Relaxed point defects in Hf5Si3N (P63/mcm)

Each is one defect in a periodic cell, named by the atoms that it adds and removes. Nearby atoms may have rearranged, and its site needn't be the most stable one. Unless it was free, the lattice is the bulk crystal's, which may come from another functional.

One interstitial N atom (Hf40N9Si24), relaxed in r2SCAN with the lattice free:
73
Lattice="-7.7754 0.0025 -5.5525 15.57 0.0231 -0.0259 -0.02 -13.5059 0.0328" pbc="T T T"
N 0.001 -0.006 -5.551
Hf 3.971 -11.327 -5.51
Hf -3.822 -11.231 -5.53
Hf -0.094 -8.991 -5.516
Si -6.219 -10.804 -4.42
Hf -4.785 -8.31 -4.344
Hf 6.884 -11.924 -4.153
Si 1.569 -10.777 -4.166
Hf -2.048 -6.734 -4.171
Si 0.75 -6.746 -4.155
Hf 5.736 -6.742 -4.198
Si 8.528 -6.708 -4.235
Hf -4.791 -5.151 -4.177
Hf 2.994 -5.157 -4.184
Si -2.287 -3.991 -4.207
Si 5.479 -4.004 -4.177
Si 1.592 -2.728 -4.193
Si 9.381 -2.706 -4.221
Hf -0.908 -1.572 -4.168
Hf 6.884 -1.581 -4.174
Hf 1.851 -0.001 -4.169
Hf 9.628 0.02 -4.199
Si -3.18 -13.466 -4.054
Hf -0.929 -11.918 -4.14
Si -2.309 -9.476 -4.098
Si 5.532 -9.489 -4.055
Hf 2.999 -8.341 -4.111
Si 4.661 0 -4.106
Hf 3.879 -11.238 -2.753
Hf 8.056 -9.06 -2.752
Hf 0.012 -8.988 -2.753
N 3.907 -6.723 -2.799
N -3.807 -6.602 -2.795
Hf 0.012 -4.493 -2.786
Hf 7.815 -4.482 -2.802
Hf -3.88 -2.272 -2.782
Hf 3.904 -2.251 -2.788
N 0.022 0.005 -2.779
N 7.81 0.007 -2.795
Hf 11.469 -11.056 -2.749
N 10.464 -8.803 -2.37
Si 10.93 -13.475 -1.491
Si 6.23 -10.752 -1.51
Si -1.628 -10.745 -1.452
Hf 12.522 -8.306 -1.455
Si 7.1 -6.767 -1.467
Si 3.15 -13.49 -1.381
Hf 0.9 -11.905 -1.41
Si 2.321 -9.474 -1.352
Hf 4.839 -8.32 -1.435
Hf 9.898 -6.79 -1.433
Si -0.738 -6.747 -1.383
Hf 2.057 -6.723 -1.435
Hf 4.834 -5.154 -1.402
Hf 12.621 -5.112 -1.417
Si 2.328 -4 -1.384
Si 10.12 -4.007 -1.373
Si -1.564 -2.722 -1.383
Si 6.225 -2.727 -1.392
Hf 0.93 -1.575 -1.39
Hf 8.718 -1.594 -1.403
Hf 5.955 0.003 -1.391
Hf -1.833 -13.494 -1.347
Hf 8.66 -11.975 -1.328
Si 10.015 -9.63 -0.871
Hf 15.533 -8.974 -0.009
N 11.675 -6.772 -0.026
N 3.931 -6.721 -0.043
Hf 0 -4.491 -0.007
Hf 7.799 -4.519 -0.022
Hf 3.906 -2.216 -0.009
Hf 11.692 -2.188 -0.021
N 15.56 0.013 -0.03
